Relaxed point defects in NaRhSSe (R3m)

Each is one defect in a periodic cell, named by the atoms that it adds and removes. Nearby atoms may have rearranged, and its site needn't be the most stable one. Unless it was free, the lattice is the bulk crystal's, which may come from another functional.

One S vacancy (Na12Rh12S11Se12, charge -2), loosely relaxed in r2SCAN+rVV10:
47
Lattice="-7.3605 2.1248 -6.3788 -1.8401 -7.4368 -6.3788 -9.2006 1.0624 6.3788" pbc="T T T"
Na -9.158 -5.282 -12.564
Rh -9.231 -3.223 -9.788
Se -5.603 -5.262 -8.564
Se -7.354 -2.229 -8.573
Se -9.193 -5.304 -8.516
Na -7.384 -4.266 -6.365
Na -9.199 -1.085 -6.393
Na -11.052 -4.231 -6.343
Na -12.92 -1.086 -6.278
Na -14.762 -4.192 -6.192
S -3.727 -6.379 -4.571
S -5.525 -3.195 -4.607
S -7.388 -0.038 -4.576
S -7.375 -6.382 -4.543
S -12.875 -3.166 -4.511
S -9.215 -3.192 -4.545
S -11.056 -0.011 -4.528
Rh -14.836 -2.195 -3.626
Rh -12.887 -5.297 -3.355
Rh -5.515 -5.309 -3.368
Rh -7.354 -2.125 -3.369
Rh -3.67 -2.117 -3.408
Rh -9.216 1.05 -3.376
Rh -5.569 1.061 -3.409
Rh -9.207 -5.309 -3.339
Rh -11.043 -2.116 -3.323
Rh -12.875 1.062 -3.323
Se -7.363 -4.253 -2.051
Se -3.738 -4.179 -2.051
Se -9.166 -1.069 -2.053
Se -5.493 -1.142 -2.057
Se -1.848 -1.064 -2.067
Se -11.035 -4.257 -2.019
Se -14.728 2.141 -2.021
Se -11.027 2.155 -2.049
Se -12.617 -0.902 -1.824
Na -12.907 -3.157 -0.036
Na -14.705 -0.036 -0.034
Na -7.352 -0.022 0.038
Na -3.702 0.014 -0.01
Na -9.174 -3.259 0.19
Na -10.955 0.051 0.155
S -11.036 -2.143 1.811
S -12.896 1.08 1.815
S -7.339 -2.131 1.867
S -9.179 1.075 1.851
Rh -9.194 -1.077 3.026

One S vacancy (Na12Rh12S11Se12, charge -1, atomic moments summing to 0.9 μB), relaxed in r2SCAN+rVV10:
47
Lattice="-7.3605 2.1248 -6.3788 -1.8401 -7.4368 -6.3788 -9.2006 1.0624 6.3788" pbc="T T T"
Na -9.181 -5.298 -12.599
Rh -9.209 -3.219 -9.776
Se -9.183 -5.3 -8.506
Se -5.582 -5.294 -8.521
Se -7.372 -2.188 -8.528
Na -7.371 -4.257 -6.358
Na -3.703 -4.244 -6.377
Na -9.195 -1.081 -6.361
Na -5.525 -1.085 -6.371
Na -11.044 -4.241 -6.346
Na -12.905 -1.075 -6.284
Na -14.724 -4.221 -6.24
S -3.707 -6.378 -4.556
S -5.528 -3.194 -4.58
S -7.376 -0.021 -4.56
S -7.365 -6.372 -4.538
S -12.867 -3.184 -4.521
S -9.204 -3.194 -4.537
S -11.053 -0.008 -4.528
Rh -12.885 -5.31 -3.357
Rh -5.512 -5.306 -3.361
Rh -14.749 -2.143 -3.436
Rh -7.354 -2.121 -3.362
Rh -3.667 -2.112 -3.412
Rh -9.208 1.055 -3.367
Rh -5.553 1.072 -3.396
Rh -9.204 -5.313 -3.346
Rh -11.038 -2.124 -3.343
Rh -12.881 1.067 -3.344
Se -7.364 -4.251 -2.052
Se -3.716 -4.183 -2.066
Se -9.179 -1.066 -2.055
Se -5.487 -1.12 -2.072
Se -1.848 -1.066 -2.071
Se -11.032 2.145 -2.054
Se -11.035 -4.258 -2.034
Se -12.795 -1.006 -1.983
Se -14.727 2.137 -2.033
Na -7.356 -0.005 0.034
Na -3.694 0.009 0.02
Na -9.182 -3.215 0.147
Na -11.018 0.013 0.072
S -11.029 -2.139 1.807
S -12.889 1.086 1.807
S -9.193 1.07 1.837
S -7.352 -2.111 1.854
Rh -9.202 -1.066 3.021

One S vacancy (Na12Rh12S11Se12, charge +1, atomic moments summing to 0.7 μB), loosely relaxed in r2SCAN+rVV10:
47
Lattice="-7.3605 2.1248 -6.3788 -1.8401 -7.4368 -6.3788 -9.2006 1.0624 6.3788" pbc="T T T"
Rh -9.205 -3.183 -9.741
Se -9.179 -5.297 -8.484
Se -5.548 -5.301 -8.483
Se -7.366 -2.152 -8.485
Se -11.03 -2.107 -8.482
Na -14.664 -4.284 -6.362
Na -11.022 -4.257 -6.322
Na -7.377 -4.255 -6.33
Na -3.691 -4.256 -6.342
Na -12.897 -1.071 -6.286
Na -9.197 -1.07 -6.333
Na -5.533 -1.069 -6.341
Na -7.418 2.091 -6.348
S -7.357 -6.379 -4.515
S -3.668 -6.38 -4.548
S -12.902 -3.2 -4.537
S -9.204 -3.178 -4.512
S -5.53 -3.194 -4.546
S -11.052 -0.007 -4.528
S -7.358 0.013 -4.549
Rh -12.886 -5.311 -3.358
Rh -9.199 -5.309 -3.352
Rh -5.503 -5.308 -3.351
Rh -7.349 -2.111 -3.35
Rh -3.689 -2.129 -3.374
Rh -9.192 1.066 -3.372
Rh -5.521 1.058 -3.361
Rh -14.715 -2.121 -3.345
Rh -11.061 -2.121 -3.343
Rh -12.891 1.045 -3.346
Se -7.351 -4.245 -2.058
Se -12.901 -1.069 -2.088
Se -5.5 -1.061 -2.102
Se -1.852 -1.068 -2.081
Se -9.2 -1.046 -2.07
Se -11.028 2.118 -2.072
Se -11.04 -4.256 -2.044
Se -14.726 2.134 -2.045
Na -9.204 -3.129 0.014
Na -3.688 0.005 0.049
Na -11.019 0.012 0.074
Na -7.359 0.019 0.056
S -11.018 -2.144 1.824
S -7.386 -2.136 1.84
S -12.888 1.089 1.823
S -9.196 1.066 1.855
Rh -9.202 -1.064 3.023

One Se vacancy (Na12Rh12S12Se11, charge -1, atomic moments summing to 0.9 μB), loosely relaxed in r2SCAN+rVV10:
47
Lattice="-7.3605 2.1248 -6.3788 -1.8401 -7.4368 -6.3788 -9.2006 1.0624 6.3788" pbc="T T T"
Na -9.185 -5.296 -12.71
Rh -9.167 -3.238 -9.778
Se -5.538 -5.299 -8.432
Se -11.02 -2.179 -8.418
Se -7.362 -2.142 -8.427
Na -11.072 -4.247 -6.38
Na -7.343 -4.243 -6.384
Na -14.721 -4.271 -6.336
Na -3.671 -4.257 -6.331
Na -9.202 -1.03 -6.3
Na -5.53 -1.045 -6.321
S -7.37 -6.364 -4.575
S -9.196 -3.198 -4.573
S -11.14 -0.058 -4.615
S -3.623 -6.374 -4.523
S -16.573 -3.188 -4.516
S -12.895 -3.207 -4.546
S -5.507 -3.178 -4.541
S -7.339 0.061 -4.519
Rh -9.202 -5.31 -3.375
Rh -5.502 -5.309 -3.388
Rh -14.72 -2.119 -3.366
Rh -11.041 -2.117 -3.382
Rh -7.348 -2.102 -3.389
Rh -12.879 1.06 -3.381
Rh -9.094 1.133 -3.365
Rh -5.555 1.129 -3.4
Rh -12.897 -5.311 -3.343
Rh -3.699 -2.134 -3.3
Se -11.032 -4.24 -2.067
Se -7.362 -4.247 -2.09
Se -12.869 -1.053 -2.08
Se -9.189 -1.032 -2.099
Se -14.709 2.134 -2.064
Se -11.013 2.125 -2.099
Se -1.838 -1.057 -2.022
Se -5.559 -1.009 -2.044
Na -9.221 -3.171 0.038
Na -5.565 -3.209 -0.025
Na -11.017 0.015 -0.015
Na -7.378 -0.025 -0.005
Na -3.655 -0.014 0.08
S -7.388 -2.124 1.833
S -9.211 1.059 1.836
S -11.075 -2.08 1.878
S -12.856 1.006 1.869
Rh -9.206 -1.07 3.037

One Rh vacancy (Na12Rh11S12Se12, charge -3), relaxed in r2SCAN+rVV10:
47
Lattice="-7.3605 2.1248 -6.3788 -1.8401 -7.4368 -6.3788 -9.2006 1.0624 6.3788" pbc="T T T"
Rh -9.197 -3.194 -9.73
Se -9.202 -5.316 -8.407
Se -5.537 -5.301 -8.418
Se -11.032 -2.141 -8.432
Se -7.355 -2.149 -8.42
Na -14.757 -4.226 -6.435
Na -9.181 -0.978 -6.397
Na -3.712 -4.268 -6.329
Na -12.861 -1.056 -6.307
Na -5.545 -1.071 -6.337
Na -10.974 -4.303 -6.178
Na -7.424 -4.29 -6.201
S -7.175 -6.475 -4.678
S -9.191 -2.989 -4.669
S -3.651 -6.394 -4.555
S -16.553 -3.189 -4.554
S -7.359 0.028 -4.554
S -12.892 -3.204 -4.533
S -5.513 -3.184 -4.534
S -11.033 -0.003 -4.54
Rh -12.899 -5.315 -3.354
Rh -5.5 -5.317 -3.373
Rh -14.719 -2.128 -3.359
Rh -11.042 -2.119 -3.362
Rh -7.35 -2.108 -3.373
Rh -3.684 -2.128 -3.355
Rh -12.875 1.052 -3.365
Rh -9.195 1.062 -3.351
Rh -5.52 1.062 -3.35
Se -12.885 -1.067 -2.064
Se -9.187 -1.071 -2.073
Se -1.834 -1.063 -2.075
Se -5.527 -1.049 -2.05
Se -11.039 2.134 -2.076
Se -11.138 -4.2 -1.962
Se -7.236 -4.179 -1.974
Se -14.724 2.025 -1.978
Na -10.964 -6.341 -0.05
Na -9.193 -3.235 -0.05
Na -11.145 -0.064 -0.03
Na -3.587 -0.037 -0.021
Na -7.371 0.078 0.196
S -9.411 0.936 1.712
S -11.041 -2.157 1.84
S -7.379 -2.132 1.845
S -12.902 1.074 1.84
Rh -9.211 -1.081 3.025

One Rh vacancy (Na12Rh11S12Se12, charge -2, atomic moments summing to 0.8 μB), relaxed in r2SCAN+rVV10:
47
Lattice="-7.3605 2.1248 -6.3788 -1.8401 -7.4368 -6.3788 -9.2006 1.0624 6.3788" pbc="T T T"
Rh -9.208 -3.195 -9.733
Se -9.204 -5.316 -8.415
Se -5.521 -5.306 -8.424
Se -7.353 -2.164 -8.43
Se -11.046 -2.144 -8.44
Na -14.752 -4.22 -6.422
Na -9.188 -0.962 -6.409
Na -3.714 -4.264 -6.327
Na -12.866 -1.067 -6.324
Na -5.554 -1.073 -6.321
Na -10.956 -4.305 -6.189
Na -7.418 -4.287 -6.216
S -7.17 -6.485 -4.67
S -9.181 -2.958 -4.673
S -3.67 -6.383 -4.542
S -16.551 -3.187 -4.547
S -12.871 -3.209 -4.538
S -5.522 -3.178 -4.532
S -11.052 -0.007 -4.52
S -7.364 0.04 -4.541
Rh -5.546 -5.314 -3.378
Rh -14.707 -2.132 -3.363
Rh -7.348 -2.09 -3.369
Rh -3.685 -2.13 -3.357
Rh -12.89 1.078 -3.371
Rh -12.851 -5.32 -3.35
Rh -11.02 -2.148 -3.346
Rh -9.207 1.068 -3.347
Rh -5.515 1.064 -3.35
Se -12.884 -1.067 -2.062
Se -9.184 -1.061 -2.063
Se -1.825 -1.072 -2.08
Se -11.053 2.142 -2.069
Se -11.109 -4.214 -1.997
Se -7.281 -4.171 -1.995
Se -5.518 -1.046 -2.048
Se -14.746 2.011 -1.977
Na -10.977 -6.343 -0.02
Na -9.185 -3.215 -0.021
Na -11.149 -0.061 -0.025
Na -3.583 -0.049 -0.028
Na -7.361 0.062 0.171
S -9.397 0.921 1.71
S -11.048 -2.16 1.836
S -7.373 -2.138 1.841
S -12.889 1.082 1.855
Rh -9.209 -1.099 3.019

One interstitial S atom (Na12Rh12S13Se12, charge -2), loosely relaxed in r2SCAN+rVV10:
49
Lattice="-7.3605 2.1248 -6.3788 -1.8401 -7.4368 -6.3788 -9.2006 1.0624 6.3788" pbc="T T T"
Na -9.102 -5.344 -12.598
Rh -9.235 -3.198 -9.695
Se -5.497 -5.368 -8.453
Se -7.419 -2.165 -8.465
Se -9.293 -5.266 -8.257
Se -11.038 -2.238 -8.275
Na -5.658 -1.479 -6.626
Na -14.678 -4.13 -6.361
Na -9.239 -1.074 -6.387
Na -7.374 -4.36 -6.327
Na -3.658 -4.359 -6.317
Na -12.794 -1.012 -6.339
Na -11.073 -4.288 -6.235
S -5.542 -3.314 -4.552
S -7.31 -6.397 -4.49
S -3.697 -6.414 -4.484
S -16.584 -3.167 -4.485
S -12.82 -3.159 -4.481
S -9.118 -3.205 -4.494
Rh -3.668 -1.947 -4.501
S -10.982 -0.017 -4.525
S -7.431 -0.028 -4.461
Rh -9.092 -5.314 -3.251
Rh -5.485 -5.348 -3.296
Rh -7.274 -2.153 -3.322
Rh -14.705 -2.146 -3.327
Rh -10.951 -2.121 -3.317
Rh -12.846 1.039 -3.347
Rh -9.208 1.048 -3.273
Rh -12.663 -5.241 -3.208
Rh -5.662 1.127 -3.233
Se -12.846 -1.098 -2.084
Se -7.254 -4.228 -1.98
Se -9.084 -1.105 -2.048
Se -14.642 2.084 -2.019
Se -11.052 2.082 -1.995
Se -10.857 -4.152 -1.874
Se -5.58 -0.985 -1.898
Se -1.6 -0.965 -1.845
Na -10.884 -0.414 -0.268
Na -3.632 -0.067 0.009
Na -9.089 -3.208 0.125
Na -7.313 -0.008 0.111
S -11.806 1.107 1.535
S -13.847 1.152 1.48
S -10.98 -2.204 1.831
S -7.332 -2.16 1.853
S -9.024 1.075 1.983
Rh -9.155 -1.075 3.069

One interstitial S atom (Na12Rh12S13Se12, charge -1, atomic moments summing to 0.8 μB), loosely relaxed in r2SCAN+rVV10:
49
Lattice="-7.3605 2.1248 -6.3788 -1.8401 -7.4368 -6.3788 -9.2006 1.0624 6.3788" pbc="T T T"
Rh -9.248 -3.17 -9.685
Se -5.501 -5.376 -8.456
Se -7.42 -2.169 -8.46
Se -9.284 -5.274 -8.27
Se -11.044 -2.31 -8.227
Na -5.675 -1.465 -6.642
Na -14.672 -4.101 -6.36
Na -9.235 -1.081 -6.366
Na -7.385 -4.353 -6.335
Na -3.655 -4.375 -6.345
Na -12.794 -1.017 -6.314
Na -11.067 -4.333 -6.195
Na -7.272 2.093 -6.243
S -5.546 -3.306 -4.563
S -7.302 -6.384 -4.486
S -3.7 -6.393 -4.481
S -16.604 -3.162 -4.473
S -12.814 -3.162 -4.462
S -9.126 -3.201 -4.486
Rh -3.676 -1.957 -4.514
S -10.985 -0.011 -4.515
S -7.433 -0.021 -4.468
Rh -5.477 -5.318 -3.279
Rh -14.711 -2.153 -3.321
Rh -10.954 -2.121 -3.307
Rh -7.288 -2.137 -3.32
Rh -12.845 1.045 -3.341
Rh -9.207 1.06 -3.281
Rh -12.669 -5.258 -3.206
Rh -9.088 -5.312 -3.248
Rh -5.653 1.108 -3.248
Se -12.851 -1.095 -2.079
Se -9.08 -1.091 -2.058
Se -7.262 -4.208 -1.973
Se -5.541 -1.021 -1.957
Se -14.642 2.092 -2.019
Se -11.054 2.098 -2.006
Se -10.862 -4.164 -1.881
Se -1.623 -0.997 -1.866
Na -10.871 -0.394 -0.282
Na -3.626 -0.063 0.019
Na -9.092 -3.207 0.124
Na -7.288 -0.023 0.108
S -13.844 1.17 1.444
S -11.806 1.116 1.521
S -10.98 -2.185 1.845
S -7.328 -2.163 1.862
S -9.019 1.06 1.993
Rh -9.136 -1.078 3.08

One interstitial Se atom (Na12Rh12S12Se13, charge -2), loosely relaxed in r2SCAN+rVV10:
49
Lattice="-7.3605 2.1248 -6.3788 -1.8401 -7.4368 -6.3788 -9.2006 1.0624 6.3788" pbc="T T T"
Rh -9.237 -3.207 -9.698
Se -5.504 -5.362 -8.457
Se -7.427 -2.171 -8.474
Se -9.284 -5.265 -8.258
Se -11.028 -2.245 -8.27
Na -5.662 -1.52 -6.646
Na -14.732 -4.083 -6.384
Na -9.234 -1.069 -6.386
Na -7.379 -4.355 -6.315
Na -3.692 -4.386 -6.313
Na -12.77 -1.001 -6.337
Na -11.07 -4.286 -6.235
Na -7.265 2.079 -6.235
S -7.313 -6.383 -4.48
S -3.699 -6.419 -4.488
S -5.538 -3.305 -4.545
S -16.591 -3.183 -4.493
S -9.116 -3.197 -4.477
S -12.804 -3.142 -4.467
Rh -3.669 -1.959 -4.523
S -10.978 -0.008 -4.52
S -7.439 -0.027 -4.463
Rh -12.852 1.047 -3.354
Rh -5.477 -5.341 -3.298
Rh -14.714 -2.145 -3.341
Rh -10.946 -2.102 -3.305
Rh -7.267 -2.141 -3.315
Rh -9.201 1.053 -3.273
Rh -9.082 -5.298 -3.22
Rh -12.636 -5.2 -3.166
Rh -5.66 1.117 -3.236
Se -12.875 -1.09 -2.111
Se -7.229 -4.207 -1.971
Se -9.062 -1.091 -2.047
Se -14.641 2.085 -2.011
Se -11.053 2.09 -2.007
Se -5.594 -0.972 -1.873
Se -1.622 -0.96 -1.852
Se -10.839 -4.119 -1.83
Na -10.938 -0.639 -0.331
Na -3.633 -0.064 0.014
Na -9.063 -3.225 0.141
Na -7.339 0.006 0.127
Se -11.704 1.161 1.387
S -13.895 1.11 1.459
S -10.981 -2.22 1.84
S -7.338 -2.151 1.847
S -9.002 1.09 2.017
Rh -9.157 -1.071 3.08

One interstitial Na atom (Na13Rh12S12Se12, charge +1), loosely relaxed in r2SCAN+rVV10:
49
Lattice="-7.3605 2.1248 -6.3788 -1.8401 -7.4368 -6.3788 -9.2006 1.0624 6.3788" pbc="T T T"
Na -9.198 -5.312 -12.719
Rh -9.176 -3.185 -9.771
Se -9.169 -5.291 -8.455
Se -5.512 -5.278 -8.484
Se -11.036 -2.165 -8.507
Se -7.332 -2.132 -8.485
Na -14.742 -4.304 -6.363
Na -11.044 -4.26 -6.345
Na -7.391 -4.268 -6.344
Na -13.307 -1.306 -6.259
Na -8.789 -1.303 -6.256
S -16.538 -3.172 -4.566
S -5.541 -3.198 -4.583
S -7.405 -6.381 -4.514
S -3.651 -6.38 -4.537
S -12.86 -3.208 -4.524
S -9.229 -3.22 -4.513
S -11.037 0.005 -4.456
S -7.349 0.03 -4.533
Rh -12.877 -5.303 -3.376
Rh -9.228 -5.326 -3.352
Rh -5.53 -5.32 -3.39
Rh -14.696 -2.109 -3.385
Rh -7.374 -2.127 -3.389
Rh -3.686 -2.124 -3.426
Rh -5.506 1.089 -3.39
Rh -11.041 -2.133 -3.332
Rh -12.892 1.07 -3.332
Rh -9.179 1.076 -3.335
Se -11.054 -4.26 -2.052
Se -7.378 -4.258 -2.109
Se -12.879 -1.058 -2.055
Se -9.184 -1.062 -2.061
Se -5.555 -1.033 -2.126
Se -1.817 -1.047 -2.113
Se -14.739 2.122 -2.052
Se -11.035 2.141 -2.063
Na -3.693 -2.133 -0.586
Na -9.261 -3.176 0.019
Na -12.843 -3.139 0.034
Na -14.661 0.008 0.034
Na -11.022 0.008 0.024
Na -7.372 0.005 0.034
Na -3.687 0.477 0.118
S -11.03 -2.118 1.819
S -12.871 1.071 1.817
S -9.205 1.061 1.833
S -7.37 -2.095 1.854
Rh -9.192 -1.061 3.003

One interstitial Rh atom (Na12Rh13S12Se12, charge +3, atomic moments summing to 1.6 μB), loosely relaxed in r2SCAN+rVV10:
49
Lattice="-7.3605 2.1248 -6.3788 -1.8401 -7.4368 -6.3788 -9.2006 1.0624 6.3788" pbc="T T T"
Rh -9.172 -3.175 -9.746
Se -9.195 -5.304 -8.447
Se -5.505 -5.283 -8.449
Se -7.347 -2.094 -8.436
Se -11.046 -2.123 -8.308
Na -11.229 -4.384 -6.446
Na -7.439 -4.28 -6.427
Na -9.183 -0.986 -6.396
Na -18.337 -4.213 -6.341
Na -14.74 -4.364 -6.214
Na -12.848 -1.081 -6.007
S -9.479 -3.279 -4.768
S -7.335 -6.37 -4.575
S -5.582 -3.231 -4.6
S -3.629 -6.354 -4.503
S -16.58 -3.178 -4.496
S -12.919 -3.212 -4.501
S -10.997 0.011 -4.541
S -7.342 -0.023 -4.492
Rh -7.743 -2.177 -3.774
Rh -9.206 -5.247 -3.459
Rh -14.727 -2.116 -3.365
Rh -11.053 -2.134 -3.417
Rh -12.872 1.065 -3.398
Rh -9.167 1.061 -3.366
Rh -5.514 -5.398 -3.339
Rh -12.856 -5.294 -3.349
Rh -3.542 -2.054 -3.325
Rh -5.514 1.045 -3.329
Rh -5.805 -2.952 -2.357
Se -11.015 -4.227 -2.099
Se -9.183 -1.096 -2.13
Se -12.877 -1.042 -2.087
Se -1.737 -1.022 -2.059
Se -11.039 2.048 -2.101
Se -7.421 -4.574 -1.899
Se -5.141 -0.796 -1.818
Na -12.826 -3.186 0.011
Na -11.047 -0.051 0.039
Na -14.709 0.023 -0.003
Na -7.363 -0.03 0.023
Na -9.18 -3.179 0.062
Na -3.504 0.072 0.189
S -11.025 -2.127 1.848
S -7.382 -2.109 1.844
S -9.19 1.062 1.829
S -12.845 1.047 1.879
Rh -9.176 -1.034 3.016
Se -7.325 0.054 4.254

One interstitial Rh atom (Na12Rh13S12Se12, charge +1), loosely relaxed in r2SCAN+rVV10:
49
Lattice="-7.3605 2.1248 -6.3788 -1.8401 -7.4368 -6.3788 -9.2006 1.0624 6.3788" pbc="T T T"
Na -9.194 -5.312 -12.706
Rh -9.181 -3.18 -9.694
Se -9.229 -5.325 -8.428
Se -5.501 -5.246 -8.438
Se -11.038 -2.107 -8.429
Se -7.304 -2.139 -8.436
Na -14.754 -4.303 -6.363
Na -7.387 -4.263 -6.372
Na -11.065 -4.281 -6.332
Na -13.279 -1.287 -6.246
Na -8.795 -1.259 -6.218
S -11.038 0.007 -4.733
S -12.895 -3.251 -4.554
S -5.539 -3.197 -4.55
S -7.413 -6.344 -4.55
S -3.628 -6.309 -4.518
S -16.557 -3.182 -4.537
S -9.2 -3.247 -4.548
S -7.271 0.013 -4.51
Rh -11.035 -2.136 -3.459
Rh -12.888 1.073 -3.467
Rh -9.172 1.079 -3.451
Rh -9.233 -5.331 -3.355
Rh -5.528 -5.308 -3.356
Rh -14.697 -2.109 -3.404
Rh -7.362 -2.134 -3.356
Rh -3.695 -2.127 -3.371
Rh -12.892 -5.306 -3.317
Rh -5.501 1.086 -3.312
Se -12.837 -1.034 -2.163
Se -9.234 -1.038 -2.156
Se -11.038 2.084 -2.157
Se -7.393 -4.267 -2.092
Se -11.04 -4.214 -2.067
Se -14.689 2.106 -2.065
Se -5.504 -1.064 -2.039
Se -1.858 -1.069 -2.028
Rh -3.682 -2.131 -0.677
Na -9.266 -3.185 0.016
Na -12.839 -3.113 0.025
Na -14.642 -0.001 0.025
Na -11.038 0 0.033
Na -7.398 -0.004 0.045
Na -3.658 0.451 0.147
S -7.427 -2.101 1.824
S -11.02 -2.129 1.874
S -9.243 1.037 1.876
S -12.88 1.084 1.874
Rh -9.204 -1.068 3.066

One interstitial Rh atom (Na12Rh13S12Se12, charge +2, atomic moments summing to 0.8 μB), loosely relaxed in r2SCAN+rVV10:
49
Lattice="-7.3605 2.1248 -6.3788 -1.8401 -7.4368 -6.3788 -9.2006 1.0624 6.3788" pbc="T T T"
Rh -9.194 -3.172 -9.777
Se -9.207 -5.302 -8.495
Se -5.564 -5.348 -8.476
Se -7.365 -2.139 -8.449
Se -11.074 -2.168 -8.322
Na -7.376 -4.289 -6.376
Na -9.227 -1.055 -6.385
Na -11.069 -4.312 -6.316
Na -14.681 -4.425 -6.158
Na -12.884 -1.106 -5.958
S -7.43 0.224 -4.717
S -3.671 -6.311 -4.559
S -5.494 -3.173 -4.632
S -7.363 -6.4 -4.545
S -16.577 -3.163 -4.522
S -12.876 -3.245 -4.498
S -9.174 -3.175 -4.521
S -11.018 0.012 -4.546
Rh -7.428 -1.883 -3.789
Rh -9.189 -5.309 -3.37
Rh -14.726 -2.151 -3.366
Rh -11.016 -2.13 -3.397
Rh -12.893 1.041 -3.376
Rh -5.566 1.039 -3.443
Rh -9.198 1.115 -3.431
Rh -5.555 -5.409 -3.34
Rh -12.88 -5.329 -3.34
Rh -3.624 -2.112 -3.31
Rh -5.872 -3.05 -2.231
Se -9.127 -1.025 -2.175
Se -11.028 -4.226 -2.093
Se -12.87 -1.076 -2.088
Se -11.034 2.048 -2.075
Se -14.725 2.114 -2.098
Se -1.782 -1.061 -2.036
Se -5.276 -0.839 -1.859
Se -7.432 -4.702 -1.806
Na -10.982 -6.207 -0.076
Na -12.855 -3.166 -0.034
Na -9.17 -3.125 -0.004
Na -14.733 0.034 -0.025
Na -11.03 -0.047 0.011
Na -7.387 -0.038 0.06
Na -3.546 0.039 0.141
S -11.049 -2.121 1.848
S -9.211 1.048 1.83
S -7.402 -2.136 1.866
S -12.86 0.984 1.862
Rh -9.197 -1.068 3.026

S in place of one Na atom (Na11Rh12S13Se12, charge -1), loosely relaxed in r2SCAN+rVV10:
48
Lattice="-7.3605 2.1248 -6.3788 -1.8401 -7.4368 -6.3788 -9.2006 1.0624 6.3788" pbc="T T T"
Rh -9.202 -3.151 -9.695
Se -7.343 -2.065 -8.468
Se -5.412 -5.246 -8.389
Se -9.195 -5.203 -8.278
Na -9.29 -1.123 -6.431
Na -3.612 -4.362 -6.29
Na -14.951 -4.244 -6.337
Na -11.098 -4.203 -6.324
Na -7.33 -4.221 -6.339
Na -12.857 -1.017 -6.297
S -7.356 0.66 -6.117
S -7.317 -6.357 -4.603
S -5.563 -3.173 -4.564
S -12.896 -3.133 -4.584
S -9.181 -3.105 -4.574
S -10.94 0.044 -4.513
S -3.687 -6.385 -4.416
S -16.564 -3.179 -4.421
S -7.353 0.149 -4.18
Rh -9.193 -5.282 -3.464
Rh -12.879 -5.276 -3.427
Rh -11.027 -2.112 -3.371
Rh -3.695 -2.088 -3.407
Rh -12.874 1.09 -3.429
Rh -5.538 -5.292 -3.333
Rh -14.714 -2.091 -3.347
Rh -7.355 -2.085 -3.331
Rh -9.21 1.116 -3.176
Rh -5.503 1.126 -3.189
Se -1.865 -1.016 -2.195
Se -11.027 -4.257 -2.137
Se -7.413 -4.228 -2.088
Se -3.715 -4.194 -2.061
Se -12.837 -1.02 -2.08
Se -9.219 -1.094 -1.98
Se -5.479 -1.074 -1.988
Se -11.147 2.18 -2.01
Na -14.624 -0.091 -0.036
Na -7.341 0.005 0.04
Na -3.456 -0.01 0.045
Na -9.264 -3.294 0.068
Na -11.083 0.023 0.066
S -9.214 1.084 1.746
S -11.061 -2.122 1.816
S -7.371 -2.131 1.786
S -12.956 1.123 1.857
Rh -9.201 -1.029 2.955
Se -7.332 0.05 4.163

S in place of one Na atom (Na11Rh12S13Se12, charge -3), loosely relaxed in r2SCAN+rVV10:
48
Lattice="-7.3605 2.1248 -6.3788 -1.8401 -7.4368 -6.3788 -9.2006 1.0624 6.3788" pbc="T T T"
Rh -9.206 -3.183 -9.649
Se -5.459 -5.315 -8.405
Se -11.06 -2.07 -8.402
Se -7.337 -2.069 -8.404
Se -9.198 -5.307 -8.322
Na -7.381 -4.266 -6.354
Na -9.021 -0.83 -6.353
Na -3.614 -4.394 -6.324
Na -15 -4.255 -6.331
Na -11.077 -4.196 -6.34
Na -12.849 -1.037 -6.313
Na -5.61 -0.934 -6.327
S -7.311 -6.394 -4.599
S -12.929 -3.169 -4.582
S -5.612 -3.236 -4.606
S -9.187 -3.138 -4.596
S -10.92 0.065 -4.643
S -3.689 -6.357 -4.393
S -16.545 -3.177 -4.382
S -7.346 -0.021 -4.387
Rh -9.193 -5.314 -3.476
Rh -11.04 -2.121 -3.452
Rh -12.886 -5.305 -3.436
Rh -3.688 -2.132 -3.433
Rh -12.875 1.06 -3.449
Rh -5.522 -5.312 -3.303
Rh -14.708 -2.114 -3.296
Rh -7.363 -2.124 -3.298
Rh -9.194 1.068 -3.27
Rh -5.517 1.061 -3.267
Se -11.031 -4.239 -2.196
Se -1.841 -1.058 -2.161
Se -7.454 -4.303 -2.007
Se -9.234 -1.108 -2.028
Se -5.479 -1.103 -2.022
Se -12.798 -1.018 -2.04
Se -11.093 2.125 -2.029
Na -9.347 -3.433 0.042
Na -7.332 -0.058 0.036
Na -3.392 0.031 0.027
Na -11.078 -0.021 0.052
S -9.214 1.054 1.722
S -11.054 -2.169 1.827
S -7.368 -2.172 1.801
S -12.928 1.07 1.828
Rh -9.198 -1.068 2.944
Se -7.351 0.004 4.19
S -9.19 1.065 6.174

S in place of one Rh atom (Na12Rh11S13Se12, charge +1), loosely relaxed in r2SCAN+rVV10:
48
Lattice="-7.3605 2.1248 -6.3788 -1.8401 -7.4368 -6.3788 -9.2006 1.0624 6.3788" pbc="T T T"
Rh -9.205 -3.197 -9.735
Se -5.503 -5.315 -8.454
Se -7.347 -2.127 -8.457
Se -9.197 -5.32 -8.439
Se -11.053 -2.133 -8.445
Na -11.056 -4.254 -6.373
Na -7.339 -4.255 -6.378
Na -9.193 -1.007 -6.407
Na -14.715 -4.273 -6.31
Na -3.714 -4.258 -6.299
Na -12.848 -1.059 -6.317
Na -5.533 -1.1 -6.304
Na -7.357 2.104 -6.307
S -7.272 -6.436 -4.613
S -9.2 -3.098 -4.613
S -3.685 -6.384 -4.523
S -16.566 -3.205 -4.532
S -12.88 -3.194 -4.55
S -5.53 -3.199 -4.534
S -11.046 -0.013 -4.513
S -7.36 -0.017 -4.521
Rh -12.869 -5.319 -3.378
S -9.203 -5.319 -3.353
Rh -5.525 -5.328 -3.371
Rh -14.721 -2.134 -3.372
Rh -11.037 -2.126 -3.372
Rh -7.37 -2.136 -3.366
Rh -3.684 -2.138 -3.365
Rh -12.873 1.049 -3.373
Rh -5.52 1.047 -3.353
Rh -9.194 1.054 -3.357
Se -11.03 -4.259 -2.069
Se -7.381 -4.272 -2.07
Se -12.886 -1.076 -2.085
Se -9.202 -1.071 -2.068
Se -5.525 -1.086 -2.064
Se -1.829 -1.067 -2.088
Se -14.716 2.12 -2.071
Se -11.041 2.113 -2.073
Na -11.109 -0.054 0
Na -7.358 -0.025 0.011
Na -3.623 -0.032 -0.024
Na -9.197 -3.198 0.075
S -11.035 -2.14 1.85
S -7.356 -2.139 1.827
S -9.282 1.004 1.754
S -12.879 1.056 1.854
Rh -9.194 -1.068 2.998
